Relaxed structures from a DFT study of interstitial W inside the layer in free-standing monolayer WS2 (2H) under 2% biaxial compression

They can include metastable forms and reference structures, such as a clean host or a free molecule. Learned potentials proposed many of the starting structures, and made any amorphous part.

A slab (S72W37, charge -1, net moment 1 μB), relaxed in r2SCAN+rVV10:
109
Lattice="18.6395 0 0 -9.3197 16.1423 0 0 0 19" pbc="T T F"
S -7.319 14.963 7.384
S 0.184 1.604 7.617
S -6.042 12.378 7.713
S 9.332 12.435 7.671
S 7.612 15.188 7.679
S 7.737 9.789 7.807
S 10.904 9.764 7.821
S -3.006 12.508 7.844
S 6.153 12.5 7.772
S -4.477 15.206 7.762
S 4.535 15.249 7.849
S 3.069 1.839 7.856
S 6.225 1.805 7.884
S 4.593 4.477 7.92
S 7.756 4.471 7.931
S 6.177 7.128 7.888
S 9.317 7.119 7.907
S 3.049 7.151 7.931
S -4.594 9.795 7.895
S 4.624 9.82 7.855
S 1.536 9.855 7.913
S 3.074 12.542 7.868
S 0.031 12.553 7.898
S -1.482 15.249 7.886
S 1.554 15.279 7.94
S 9.344 1.815 7.96
S 1.401 4.492 8.05
S 10.899 4.482 8.014
S 12.447 7.127 7.992
S -1.525 9.843 7.951
S 12.478 1.855 8.052
S -3.113 7.203 8.066
S -0.037 7.186 8.054
S 15.622 1.906 8.201
S 14.011 4.525 8.161
S -1.634 4.608 8.251
W -8.936 15.646 8.862
W -7.63 13.297 9.196
W -6.128 16.034 9.243
W 9.324 10.717 9.337
W 7.778 13.401 9.253
W 7.744 8.046 9.449
W -6.18 10.713 9.402
W 6.207 10.738 9.393
W -4.598 13.407 9.357
W 4.642 13.43 9.426
W -3.063 16.127 9.438
W 9.32 0.003 9.523
W 17.548 1.165 9.523
W 1.421 2.62 9.506
W 4.632 2.652 9.46
W 7.743 2.682 9.513
W 3.061 5.376 9.535
W 6.175 5.357 9.494
W 9.29 5.371 9.537
W 1.563 8.117 9.549
W 4.643 8.053 9.474
W 10.852 8.057 9.492
W -3.085 10.774 9.491
W 0.018 10.788 9.512
W 3.11 10.758 9.461
W -1.522 13.454 9.469
W 1.561 13.455 9.491
W 6.007 16.015 9.497
W 10.854 2.693 9.593
W 12.394 5.404 9.65
W -4.685 8.125 9.582
W -1.561 8.149 9.629
W 3.083 16.135 9.56
W 13.946 2.719 9.74
W -0.047 5.511 9.754
W -3.169 5.582 9.796
W -1.798 3.283 10.15
S -7.697 15.108 10.75
S 9.372 12.552 10.831
S 7.906 15.247 10.808
S -6.191 12.533 10.921
S 6.29 12.561 10.936
S -4.666 15.205 10.936
S 3.038 1.656 10.95
S 4.69 9.873 11.026
S 7.779 9.882 10.972
S 10.845 9.902 10.993
S 3.134 12.536 11.044
S -3.111 12.59 11.031
S 6.167 1.753 11.058
S 9.265 1.781 11.13
S 1.579 4.441 11.148
S 4.624 4.43 11.073
S 7.712 4.473 11.099
S 3.124 7.184 11.105
S 6.199 7.17 11.056
S 9.273 7.196 11.078
S 1.592 9.927 11.098
S -4.687 9.958 11.087
S -1.544 9.979 11.139
S 0.013 12.583 11.083
S 4.6 15.127 11.138
S -1.568 15.233 11.07
S 1.527 15.221 11.114
S 12.35 1.763 11.216
S 10.796 4.492 11.179
S 12.357 7.25 11.164
S 0.059 7.361 11.227
S 15.41 1.679 11.321
S 13.885 4.554 11.319
S -3.175 7.419 11.275
S -0.072 2.07 11.413
S -1.572 5.032 11.616

A slab (S72W37, charge -1, net moment 1 μB), relaxed in HSE06:
109
Lattice="18.5744 0 0 -9.2872 16.0859 0 0 0 19" pbc="T T F"
S -7.406 14.994 7.642
S -0.006 2.158 7.663
S 7.445 15.024 7.706
S 3.087 1.781 7.946
S 6.193 1.789 7.921
S 9.286 1.788 7.924
S 12.38 1.79 7.923
S 15.481 1.785 7.945
S -1.573 4.517 7.931
S 1.57 4.52 7.926
S 4.646 4.467 7.922
S 7.74 4.468 7.923
S 10.832 4.468 7.924
S 13.925 4.47 7.921
S 6.192 7.148 7.923
S 9.286 7.147 7.924
S 12.381 7.148 7.924
S -3.098 7.164 7.919
S -0.001 7.169 7.916
S 3.097 7.164 7.919
S -4.631 9.821 7.92
S -1.543 9.832 7.921
S 1.544 9.833 7.92
S 4.632 9.822 7.92
S 7.741 9.827 7.923
S 10.834 9.825 7.921
S -6.16 12.464 7.933
S -3.078 12.5 7.917
S 0.001 12.506 7.921
S 3.08 12.502 7.919
S 6.159 12.468 7.926
S 9.288 12.516 7.946
S -4.587 15.185 7.93
S -1.534 15.186 7.921
S 1.535 15.186 7.92
S 4.59 15.187 7.928
W 0.041 0.006 8.343
W -1.528 2.721 9.5
W 1.524 2.737 9.502
W 4.644 2.68 9.502
W 7.74 2.682 9.503
W 10.833 2.682 9.504
W 13.928 2.685 9.502
W -3.111 5.388 9.502
W 0.001 5.397 9.501
W 3.107 5.387 9.502
W 6.192 5.362 9.503
W 9.286 5.361 9.504
W 12.38 5.362 9.503
W -4.643 8.043 9.504
W 4.643 8.043 9.503
W 7.739 8.04 9.504
W 10.834 8.04 9.504
W -1.547 8.053 9.503
W 1.547 8.053 9.503
W -6.176 10.697 9.503
W -3.086 10.719 9.504
W 0.001 10.724 9.504
W 3.087 10.719 9.504
W 6.175 10.702 9.503
W 9.29 10.72 9.503
W -7.692 13.407 9.501
W -4.611 13.386 9.503
W -1.539 13.398 9.504
W 1.54 13.399 9.505
W 4.616 13.389 9.504
W 7.685 13.386 9.502
W -6.162 16.034 9.502
W -3.067 16.084 9.503
W 0 16.084 9.504
W 3.068 16.083 9.504
W 6.151 16.052 9.502
W 0.044 0.009 10.646
S 3.087 1.781 11.057
S 6.192 1.79 11.084
S 9.286 1.789 11.084
S 12.381 1.79 11.084
S 15.482 1.786 11.058
S -1.572 4.515 11.071
S 1.569 4.52 11.077
S 4.645 4.467 11.083
S 7.739 4.468 11.083
S 10.833 4.468 11.084
S 13.926 4.469 11.084
S 6.192 7.148 11.083
S 9.286 7.147 11.084
S 12.381 7.148 11.083
S -3.098 7.163 11.087
S 0 7.168 11.089
S 3.097 7.163 11.086
S -4.632 9.821 11.088
S -1.543 9.832 11.088
S 1.545 9.832 11.088
S 4.633 9.822 11.087
S 7.741 9.828 11.083
S 10.834 9.825 11.086
S -6.162 12.466 11.072
S -3.079 12.5 11.091
S 0.001 12.506 11.088
S 3.081 12.502 11.09
S 6.16 12.469 11.08
S 9.289 12.517 11.058
S -4.588 15.185 11.076
S -1.534 15.186 11.087
S 1.535 15.187 11.088
S 4.592 15.188 11.079
S -0.007 2.157 11.335
S 7.45 15.027 11.295
S -7.408 14.995 11.358

A slab (S72W37, charge -2), relaxed in r2SCAN+rVV10:
109
Lattice="18.6395 0 0 -9.3197 16.1423 0 0 0 19" pbc="T T F"
S -7.321 14.967 7.383
S 0.177 1.575 7.618
S -6.032 12.38 7.709
S 9.342 12.448 7.675
S 7.597 15.187 7.69
S 7.741 9.796 7.809
S 10.906 9.768 7.823
S -3.003 12.51 7.844
S 6.152 12.496 7.768
S -4.483 15.206 7.766
S 4.525 15.241 7.841
S 3.061 1.832 7.863
S 6.22 1.803 7.886
S 4.59 4.471 7.922
S 7.756 4.471 7.934
S 3.047 7.148 7.927
S 6.179 7.127 7.889
S 9.321 7.12 7.911
S -4.592 9.797 7.896
S -1.524 9.847 7.949
S 4.625 9.817 7.856
S 1.536 9.853 7.911
S 3.073 12.538 7.867
S 0.031 12.554 7.897
S -1.486 15.251 7.887
S 1.55 15.28 7.939
S 9.34 1.816 7.96
S 12.474 1.855 8.042
S 10.906 4.484 8.015
S 12.452 7.127 7.994
S -0.04 7.185 8.05
S 1.391 4.479 8.05
S -3.11 7.212 8.059
S 15.604 1.883 8.182
S 14.022 4.526 8.159
S -1.638 4.611 8.233
W -8.945 15.615 8.886
W -7.603 13.311 9.196
W -6.139 16.025 9.249
W 9.329 10.725 9.339
W 7.763 13.407 9.256
W 7.746 8.049 9.449
W -6.176 10.717 9.403
W 6.208 10.738 9.394
W -4.593 13.405 9.359
W 4.641 13.425 9.424
W -3.067 16.127 9.441
W 9.316 0.003 9.522
W 17.528 1.159 9.517
W 1.4 2.605 9.505
W 4.628 2.648 9.464
W 7.74 2.681 9.514
W 3.055 5.375 9.531
W 6.174 5.356 9.495
W 9.294 5.369 9.538
W 1.561 8.114 9.545
W 4.64 8.05 9.473
W 10.857 8.059 9.494
W -3.082 10.777 9.491
W 0.019 10.789 9.511
W 3.108 10.754 9.459
W -1.521 13.455 9.47
W 1.56 13.455 9.49
W 5.991 16.004 9.493
W 10.854 2.693 9.592
W -4.679 8.127 9.582
W -1.561 8.156 9.626
W 3.079 16.136 9.558
W 13.943 2.701 9.735
W 12.404 5.403 9.65
W -0.061 5.509 9.748
W -3.141 5.603 9.797
W -1.84 3.289 10.129
S 9.377 12.561 10.834
S -7.695 15.104 10.772
S 7.885 15.249 10.816
S -6.184 12.532 10.926
S 6.288 12.559 10.942
S -4.668 15.203 10.939
S 3.024 1.653 10.951
S 4.689 9.87 11.025
S 7.783 9.887 10.972
S 10.848 9.906 10.993
S 3.133 12.532 11.042
S -3.107 12.59 11.033
S 6.163 1.752 11.062
S 9.264 1.782 11.129
S 1.567 4.434 11.138
S 4.617 4.43 11.071
S 7.712 4.474 11.099
S 3.12 7.18 11.103
S 6.198 7.17 11.054
S 9.276 7.197 11.076
S 1.591 9.923 11.096
S -4.684 9.96 11.088
S -1.54 9.982 11.138
S 0.015 12.583 11.082
S 4.589 15.123 11.141
S -1.57 15.234 11.072
S 1.524 15.221 11.112
S 12.346 1.763 11.22
S 10.805 4.492 11.178
S 12.363 7.249 11.164
S 0.055 7.357 11.223
S 15.399 1.658 11.305
S 13.905 4.555 11.315
S -3.167 7.429 11.28
S -0.103 2.076 11.406
S -1.567 5.026 11.617

A slab (S72W37), relaxed in r2SCAN+rVV10:
109
Lattice="18.6395 0 0 -9.3197 16.1423 0 0 0 19" pbc="T T F"
S 7.762 14.851 6.794
W 7.766 15.959 8.63
S -0.05 1.729 8.891
S 15.583 1.729 8.89
S 6.214 1.786 8.939
S 9.319 1.786 8.939
S 1.557 4.445 8.918
S 13.977 4.445 8.918
S -1.553 4.453 8.92
S 4.664 4.473 8.912
S 7.767 4.48 8.91
S 10.87 4.473 8.911
S -3.107 7.158 8.901
S 0.002 7.158 8.901
S 3.111 7.174 8.897
S 6.215 7.184 8.893
S 9.319 7.184 8.893
S 12.423 7.174 8.897
S -4.659 9.869 8.91
S -1.553 9.862 8.912
S 1.553 9.869 8.91
S 4.667 9.896 8.902
S 7.767 9.904 8.893
S 10.867 9.897 8.902
S -6.214 12.572 8.944
S -3.107 12.56 8.936
S 0.001 12.56 8.936
S 3.108 12.572 8.944
S 6.231 12.645 8.93
S 9.303 12.646 8.93
S -1.553 15.244 8.947
S 3.115 1.766 8.953
S 12.419 1.766 8.953
S -7.767 15.249 9.005
S -4.666 15.247 8.962
S 1.56 15.246 8.962
S 4.662 15.249 9.004
W 6.218 -0.001 10.534
W 9.316 -0.001 10.534
W 1.555 2.659 10.528
W 4.663 2.693 10.519
W 7.767 2.698 10.514
W 10.87 2.694 10.519
W 13.979 2.659 10.528
W 17.086 2.672 10.535
W 0.003 5.364 10.488
W 3.111 5.38 10.486
W 6.215 5.392 10.487
W 9.318 5.392 10.487
W 12.422 5.38 10.486
W 15.531 5.364 10.488
W -1.553 8.057 10.485
W 1.556 8.065 10.483
W 4.665 8.086 10.477
W 7.767 8.093 10.473
W 10.869 8.086 10.477
W 13.978 8.065 10.483
W -6.213 10.762 10.5
W -3.105 10.753 10.503
W 0 10.752 10.503
W 3.107 10.762 10.5
W 6.225 10.799 10.486
W 9.309 10.799 10.486
W -4.653 13.446 10.535
W -1.553 13.445 10.526
W 1.548 13.446 10.535
W -7.763 13.453 10.547
W 4.657 13.453 10.547
W 7.767 13.597 10.492
W -6.2 16.139 10.571
W 3.094 16.139 10.571
W 0.062 0.009 10.668
W 15.47 0.01 10.668
S 3.114 1.815 12.125
S 6.219 1.807 12.108
S 9.315 1.807 12.108
S 12.419 1.815 12.126
S -1.553 4.492 12.082
S 1.565 4.482 12.077
S 4.665 4.505 12.081
S 7.767 4.507 12.08
S 10.868 4.505 12.081
S 13.968 4.482 12.077
S -3.11 7.163 12.067
S 0.005 7.163 12.067
S 3.116 7.18 12.064
S 6.219 7.195 12.061
S 9.315 7.195 12.061
S 12.418 7.18 12.064
S -4.662 9.848 12.079
S -1.553 9.843 12.081
S 1.557 9.848 12.079
S 4.678 9.877 12.068
S 7.767 9.884 12.061
S 10.856 9.877 12.068
S -6.206 12.529 12.111
S -3.1 12.533 12.107
S -0.005 12.533 12.107
S 3.1 12.529 12.111
S 6.256 12.586 12.08
S 9.277 12.587 12.08
S -4.634 15.235 12.132
S -1.553 15.239 12.117
S 1.528 15.235 12.132
S 0.005 1.843 12.165
S 15.528 1.843 12.165
S -7.702 15.192 12.206
S 4.595 15.192 12.206
S 7.766 15.274 12.197

A slab (S72W37), relaxed in HSE06:
109
Lattice="18.5744 0 0 -9.2872 16.0859 0 0 0 19" pbc="T T F"
S 7.74 14.806 6.79
W 7.739 15.894 8.63
S -0.048 1.723 8.908
S 15.527 1.723 8.908
S -1.547 4.438 8.936
S 1.552 4.431 8.934
S 13.927 4.431 8.934
S 4.648 4.456 8.929
S 7.74 4.462 8.929
S 10.831 4.456 8.929
S -3.097 7.135 8.918
S 0.002 7.135 8.918
S 3.1 7.149 8.914
S 12.38 7.149 8.914
S 6.193 7.157 8.91
S 9.287 7.157 8.909
S -4.642 9.835 8.928
S -1.547 9.829 8.931
S 1.547 9.835 8.928
S 4.649 9.861 8.918
S 7.74 9.867 8.907
S 10.83 9.861 8.918
S 6.206 12.6 8.941
S 9.274 12.6 8.941
S 3.107 1.759 8.97
S 6.193 1.778 8.958
S 9.286 1.778 8.958
S 12.373 1.759 8.97
S -6.19 12.528 8.96
S -3.095 12.517 8.955
S 0.001 12.517 8.955
S 3.096 12.528 8.96
S -7.737 15.196 9.02
S -4.648 15.193 8.98
S -1.547 15.191 8.967
S 1.553 15.193 8.98
S 4.642 15.196 9.02
W 6.196 -0.001 10.549
W 9.283 -0.001 10.55
W 1.55 2.65 10.538
W 4.648 2.684 10.532
W 7.74 2.687 10.529
W 10.832 2.684 10.533
W 13.929 2.65 10.538
W 17.027 2.661 10.545
W 0.003 5.345 10.5
W 15.476 5.345 10.5
W 3.101 5.361 10.499
W 6.194 5.372 10.5
W 9.286 5.372 10.5
W 12.379 5.361 10.499
W -1.547 8.03 10.499
W 1.55 8.037 10.496
W 13.929 8.037 10.496
W 4.649 8.057 10.489
W 7.74 8.063 10.484
W 10.83 8.057 10.489
W -6.191 10.724 10.512
W -3.095 10.715 10.517
W 0 10.715 10.517
W 3.096 10.724 10.512
W 6.203 10.76 10.495
W 9.276 10.76 10.495
W -4.637 13.399 10.549
W -1.547 13.399 10.541
W 1.543 13.399 10.549
W 7.74 13.547 10.496
W -7.736 13.406 10.557
W 4.641 13.406 10.557
W -6.177 16.084 10.583
W 3.082 16.084 10.583
W 0.062 0.012 10.674
W 15.417 0.012 10.674
S 3.102 1.81 12.132
S 6.197 1.801 12.117
S 9.283 1.801 12.117
S 12.377 1.81 12.132
S -1.548 4.476 12.088
S 1.56 4.466 12.084
S 4.649 4.49 12.09
S 7.74 4.492 12.089
S 10.831 4.49 12.09
S 13.92 4.466 12.084
S -3.1 7.138 12.075
S 0.005 7.138 12.075
S 3.105 7.155 12.071
S 6.197 7.17 12.068
S 9.282 7.17 12.068
S 12.374 7.155 12.071
S -4.647 9.813 12.087
S -1.547 9.808 12.09
S 1.552 9.813 12.087
S 4.663 9.842 12.075
S 7.74 9.849 12.066
S 10.817 9.842 12.075
S -6.186 12.485 12.119
S -3.09 12.489 12.117
S -0.005 12.489 12.117
S 3.091 12.485 12.119
S 6.238 12.543 12.082
S 9.242 12.543 12.082
S -4.619 15.181 12.142
S -1.548 15.185 12.128
S 1.524 15.181 12.142
S 0.006 1.838 12.17
S 15.473 1.838 12.17
S -7.677 15.138 12.21
S 4.582 15.138 12.21
S 7.74 15.219 12.196

A slab (S72W37, charge -1, net moment 1 μB), relaxed in HSE06:
109
Lattice="18.5744 0 0 -9.2872 16.0859 0 0 0 19" pbc="T T F"
S -7.383 14.987 7.628
S -0.005 2.156 7.685
S 7.418 15.013 7.686
S 6.194 1.79 7.942
S 9.285 1.788 7.944
S 12.375 1.79 7.938
S -1.572 4.523 7.944
S 1.571 4.521 7.947
S 4.646 4.468 7.945
S 7.738 4.47 7.945
S 10.831 4.471 7.943
S 13.924 4.473 7.938
S 6.191 7.149 7.947
S 9.285 7.149 7.945
S -3.097 7.166 7.94
S 0.001 7.17 7.94
S 3.098 7.164 7.945
S 12.381 7.151 7.944
S -4.63 9.821 7.942
S -1.542 9.832 7.944
S 1.545 9.832 7.945
S 4.632 9.821 7.945
S 7.74 9.828 7.945
S 10.835 9.827 7.941
S -3.075 12.499 7.938
S 0.001 12.505 7.944
S 3.079 12.5 7.94
S 6.157 12.465 7.947
S -1.533 15.185 7.942
S 1.533 15.185 7.941
S 4.584 15.186 7.944
S 3.089 1.782 7.964
S 15.476 1.789 7.952
S -6.155 12.462 7.951
S 9.288 12.52 7.963
S -4.583 15.186 7.951
W -9.251 16.066 8.274
W 6.222 0 9.524
W 9.288 -0.001 9.525
W 12.354 -0.001 9.521
W -1.537 2.726 9.506
W 1.529 2.736 9.52
W 4.646 2.678 9.523
W 7.739 2.683 9.524
W 10.832 2.684 9.522
W 13.926 2.684 9.515
W -3.11 5.388 9.521
W 0 5.394 9.522
W 3.106 5.386 9.527
W 6.192 5.362 9.526
W 9.286 5.363 9.524
W 12.379 5.363 9.522
W -4.642 8.043 9.525
W 4.643 8.043 9.529
W 7.739 8.042 9.526
W 10.834 8.042 9.524
W -1.547 8.052 9.526
W 1.547 8.053 9.529
W -6.176 10.698 9.524
W -3.085 10.719 9.527
W 0.001 10.723 9.529
W 3.087 10.72 9.528
W 6.176 10.703 9.527
W 9.291 10.723 9.522
W -7.685 13.412 9.516
W -4.61 13.386 9.522
W -1.538 13.398 9.527
W 1.54 13.4 9.526
W 4.616 13.389 9.522
W 7.682 13.394 9.519
W -6.17 16.035 9.517
W 6.158 16.054 9.507
W -9.24 16.059 10.577
S 3.087 1.78 11.075
S 6.193 1.79 11.106
S 9.287 1.79 11.104
S 12.382 1.792 11.1
S 15.481 1.786 11.067
S -1.571 4.507 11.089
S 1.565 4.513 11.1
S 4.646 4.465 11.105
S 7.74 4.469 11.105
S 10.833 4.469 11.103
S 13.926 4.467 11.1
S 6.193 7.148 11.107
S 9.287 7.149 11.105
S 12.381 7.148 11.103
S -3.098 7.16 11.108
S -0.001 7.164 11.112
S 3.098 7.162 11.112
S -4.632 9.821 11.109
S -1.544 9.831 11.111
S 1.545 9.832 11.113
S 4.634 9.823 11.112
S 7.744 9.831 11.105
S 10.833 9.828 11.105
S -6.162 12.469 11.091
S -3.079 12.502 11.113
S 0.002 12.507 11.111
S 3.083 12.505 11.112
S 6.162 12.474 11.1
S 9.29 12.522 11.074
S -4.592 15.188 11.092
S -1.534 15.187 11.109
S 1.537 15.189 11.108
S 4.599 15.193 11.089
S -0.01 2.115 11.308
S 7.451 15.037 11.308
S -7.411 15.002 11.372

A slab (S72W37, charge -1, net moment 1 μB), relaxed in HSE06:
109
Lattice="18.5744 0 0 -9.2872 16.0859 0 0 0 19" pbc="T T F"
S -7.295 14.905 7.396
S 0.177 1.595 7.647
S -6.02 12.335 7.709
S 9.301 12.386 7.667
S 7.584 15.134 7.686
S 7.709 9.749 7.799
S 10.867 9.726 7.815
S 4.606 9.781 7.846
S -2.996 12.466 7.838
S 6.131 12.452 7.764
S -4.464 15.154 7.761
S 4.516 15.195 7.841
S 3.049 1.834 7.862
S 6.2 1.8 7.885
S 4.574 4.458 7.919
S 7.727 4.454 7.928
S 3.037 7.123 7.927
S 6.155 7.099 7.882
S 9.285 7.09 7.902
S -4.579 9.762 7.888
S -1.521 9.811 7.943
S 1.529 9.821 7.904
S 0.029 12.511 7.889
S 3.061 12.497 7.857
S -1.478 15.199 7.881
S 1.548 15.227 7.933
S 9.312 1.81 7.956
S 10.861 4.466 8.011
S 12.404 7.1 7.988
S -0.038 7.163 8.05
S 12.439 1.852 8.051
S 1.391 4.477 8.053
S -3.104 7.183 8.061
S 15.582 1.912 8.213
S 13.965 4.511 8.162
S -1.632 4.603 8.255
W -8.906 15.6 8.874
W -7.604 13.243 9.191
W 7.754 13.345 9.242
W -6.107 15.976 9.243
W 9.291 10.674 9.327
W -4.581 13.36 9.349
W 7.716 8.014 9.438
W -6.159 10.675 9.391
W 3.099 10.72 9.446
W 6.184 10.696 9.379
W 4.624 13.379 9.411
W -3.053 16.071 9.431
W 9.287 0.003 9.513
W 1.42 2.616 9.512
W 4.611 2.643 9.457
W 7.716 2.673 9.506
W 6.152 5.337 9.487
W 3.049 5.357 9.529
W 9.256 5.35 9.529
W 4.626 8.024 9.463
W 10.814 8.027 9.482
W 1.558 8.092 9.537
W -3.075 10.739 9.479
W 0.017 10.753 9.499
W -1.517 13.408 9.458
W 1.555 13.408 9.477
W 5.987 15.952 9.485
W 3.072 16.077 9.55
W 17.475 1.158 9.55
W 10.817 2.683 9.586
W 12.35 5.385 9.643
W -4.67 8.101 9.572
W -1.556 8.127 9.618
W 13.899 2.711 9.735
W -0.046 5.501 9.75
W -3.162 5.575 9.791
W -1.795 3.285 10.151
S -7.663 15.042 10.747
S 9.339 12.502 10.817
S 7.888 15.179 10.797
S 3.03 1.645 10.947
S -6.168 12.486 10.907
S 6.266 12.512 10.916
S -4.647 15.149 10.926
S 6.145 1.746 11.046
S 6.176 7.144 11.041
S 4.672 9.838 11.008
S 7.749 9.844 10.956
S 10.807 9.866 10.977
S -3.099 12.546 11.016
S 3.122 12.49 11.025
S 9.233 1.774 11.117
S 1.573 4.43 11.14
S 4.608 4.415 11.063
S 7.684 4.457 11.087
S 3.113 7.162 11.09
S 9.24 7.17 11.063
S -4.672 9.927 11.072
S 1.587 9.896 11.08
S -1.538 9.95 11.122
S 0.014 12.54 11.065
S 4.581 15.067 11.12
S -1.562 15.179 11.056
S 1.521 15.166 11.098
S 12.308 1.754 11.204
S 10.756 4.476 11.167
S 12.313 7.228 11.15
S 0.059 7.347 11.213
S 15.361 1.658 11.304
S 13.834 4.542 11.308
S -3.166 7.407 11.261
S -0.073 2.084 11.416
S -1.569 5.04 11.604

A slab (S72W37, charge -2), relaxed in HSE06:
109
Lattice="18.5744 0 0 -9.2872 16.0859 0 0 0 19" pbc="T T F"
S -7.449 15.028 7.464
S 0.032 2.246 7.601
S 7.358 14.937 7.601
W 18.531 0.026 7.966
S 6.208 1.798 8.035
S 9.285 1.787 8.029
S 12.37 1.785 7.993
S 15.478 1.789 7.952
S -1.565 4.544 7.987
S 1.598 4.528 8.016
S 4.654 4.472 8.032
S 7.741 4.474 8.04
S 10.83 4.472 8.024
S 13.927 4.482 7.993
S 9.284 7.145 8.039
S -3.096 7.18 8.02
S 0.008 7.182 8.021
S 3.105 7.166 8.044
S 12.383 7.152 8.028
S -4.635 9.836 8.028
S -1.549 9.844 8.041
S 1.543 9.834 8.043
S 4.634 9.815 8.044
S 7.741 9.821 8.031
S 10.834 9.812 8.034
S 6.164 12.439 8.015
S -3.101 12.515 8.039
S -0.012 12.506 8.041
S 3.071 12.489 8.021
S -1.548 15.184 8.029
S 1.521 15.179 8.02
S 4.569 15.17 7.987
S 3.119 1.739 8.054
S 6.193 7.149 8.051
S -6.194 12.492 8.06
S 9.342 12.518 8.053
S -4.626 15.205 8.06
W -1.509 2.697 9.498
W 13.942 2.675 9.548
W 7.71 13.421 9.549
W 6.197 16.046 9.497
W 6.231 0.025 9.616
W 1.52 2.699 9.55
W 4.674 2.692 9.616
W 7.75 2.687 9.617
W 10.844 2.68 9.596
W -3.101 5.38 9.579
W 0.01 5.385 9.579
W 3.112 5.379 9.617
W 6.192 5.362 9.627
W 9.292 5.36 9.616
W 12.39 5.356 9.596
W 4.646 8.043 9.632
W 7.74 8.044 9.626
W 10.836 8.032 9.616
W -4.641 8.05 9.61
W -1.546 8.052 9.611
W 1.548 8.052 9.622
W -3.096 10.731 9.624
W -0.002 10.726 9.625
W 3.089 10.72 9.622
W 6.186 10.703 9.616
W 9.293 10.694 9.615
W 12.382 10.679 9.615
W -4.634 13.4 9.625
W -1.553 13.403 9.624
W 1.542 13.4 9.611
W 4.629 13.386 9.579
W -7.692 13.581 9.609
W -6.319 15.958 9.608
W -0.004 16.081 9.611
W 3.078 16.083 9.579
W -9.184 16.028 10.263
S 3.077 1.753 11.135
S 15.518 1.765 11.071
S -1.555 4.455 11.119
S 9.308 12.546 11.134
S 4.652 15.206 11.119
S 6.206 1.799 11.198
S 9.306 1.79 11.189
S 12.415 1.787 11.155
S 13.948 4.442 11.154
S 1.556 4.464 11.152
S 4.642 4.465 11.209
S 7.75 4.469 11.202
S 10.851 4.46 11.182
S -3.095 7.143 11.182
S -0.003 7.142 11.189
S 6.197 7.147 11.21
S 9.293 7.141 11.201
S 12.391 7.134 11.188
S 3.093 7.153 11.208
S -4.641 9.826 11.206
S -1.55 9.829 11.202
S 1.545 9.833 11.208
S 4.641 9.832 11.208
S 7.743 9.835 11.208
S 10.833 9.813 11.197
S -6.222 12.492 11.165
S -3.102 12.516 11.212
S 0 12.515 11.202
S 3.101 12.519 11.189
S 6.2 12.507 11.151
S -4.641 15.228 11.166
S -1.542 15.193 11.207
S 1.554 15.195 11.182
S -0.009 2.003 11.286
S 7.549 15.093 11.285
S -7.506 15.059 11.536

A slab (S72W37, charge -2), relaxed in HSE06:
109
Lattice="18.5744 0 0 -9.2872 16.0859 0 0 0 19" pbc="T T F"
S -7.418 14.981 7.389
S -6.069 12.382 7.621
S 9.3 12.381 7.601
S 7.635 15.102 7.644
S 7.731 9.722 7.717
S 10.872 9.708 7.73
S 4.626 9.752 7.744
S 6.159 12.428 7.674
S -3.029 12.495 7.714
S 0.016 12.519 7.749
S 3.062 12.471 7.725
S -4.531 15.197 7.691
S 4.538 15.159 7.744
S 0.051 1.714 7.817
S 6.164 1.821 7.832
S 6.175 7.073 7.814
S 9.315 7.063 7.837
S -4.596 9.781 7.777
S -1.522 9.823 7.815
S 1.531 9.794 7.782
S -1.508 15.223 7.771
S 1.547 15.227 7.813
S 9.313 1.82 7.876
S 12.451 1.826 7.943
S 2.98 1.868 7.881
S 4.578 4.448 7.888
S 7.748 4.447 7.872
S 3.05 7.095 7.856
S 12.435 7.059 7.925
S -3.082 7.213 7.94
S 10.916 4.453 7.959
S -0.04 7.122 7.976
S 1.407 4.457 8.067
S 15.592 1.786 8.225
S 14.056 4.476 8.166
S -1.63 4.493 8.372
W -8.968 15.714 8.95
W -7.646 13.273 9.132
W 7.767 13.319 9.179
W -4.604 13.382 9.25
W -6.154 15.99 9.222
W -6.168 10.697 9.288
W 3.098 10.701 9.322
W 6.196 10.672 9.285
W 9.302 10.656 9.25
W 4.615 13.332 9.297
W -1.53 13.417 9.328
W 1.549 13.395 9.34
W 4.596 2.647 9.44
W 7.717 2.664 9.439
W 6.173 5.328 9.435
W 4.639 8.014 9.381
W 7.739 7.995 9.364
W 10.844 8.01 9.408
W 1.557 8.088 9.443
W -3.079 10.763 9.352
W 0.019 10.764 9.362
W 6.015 15.854 9.415
W 3.069 16.048 9.446
W -3.074 16.077 9.35
W -0.006 16.08 9.402
W 10.839 2.654 9.513
W 9.293 5.33 9.469
W 3.072 5.367 9.501
W -4.649 8.127 9.476
W -1.552 8.165 9.518
W 1.399 2.659 9.583
W 12.412 5.356 9.597
W 13.868 2.595 9.693
W -0.011 5.508 9.726
W 17.393 1.255 9.757
W -3.085 5.718 9.752
W 16.474 3.367 10.353
S -7.673 15.033 10.746
S -6.177 12.497 10.813
S 6.251 12.478 10.825
S 9.339 12.473 10.756
S 7.902 15.132 10.774
S 4.668 9.837 10.906
S 7.757 9.827 10.874
S 10.83 9.858 10.892
S 0.007 12.545 10.927
S 3.099 12.463 10.9
S -3.102 12.56 10.894
S -4.651 15.143 10.856
S -1.564 15.167 10.946
S 3.026 1.636 10.964
S 6.155 1.732 10.991
S 9.239 1.745 11.028
S 4.636 4.428 11.034
S 7.715 4.444 11.027
S 6.192 7.146 10.971
S 3.121 7.197 11.023
S 9.271 7.158 10.991
S 1.579 9.909 10.956
S -4.668 9.966 10.958
S -1.529 9.999 10.996
S 4.55 14.991 11.011
S 1.51 15.132 10.976
S 10.803 4.448 11.105
S 12.358 7.221 11.074
S 0.064 7.398 11.135
S 12.273 1.677 11.155
S 1.608 4.485 11.151
S 13.97 4.504 11.233
S -3.145 7.527 11.207
S 15.29 1.469 11.303
S -0.184 2.255 11.589
S -1.528 5.166 11.611
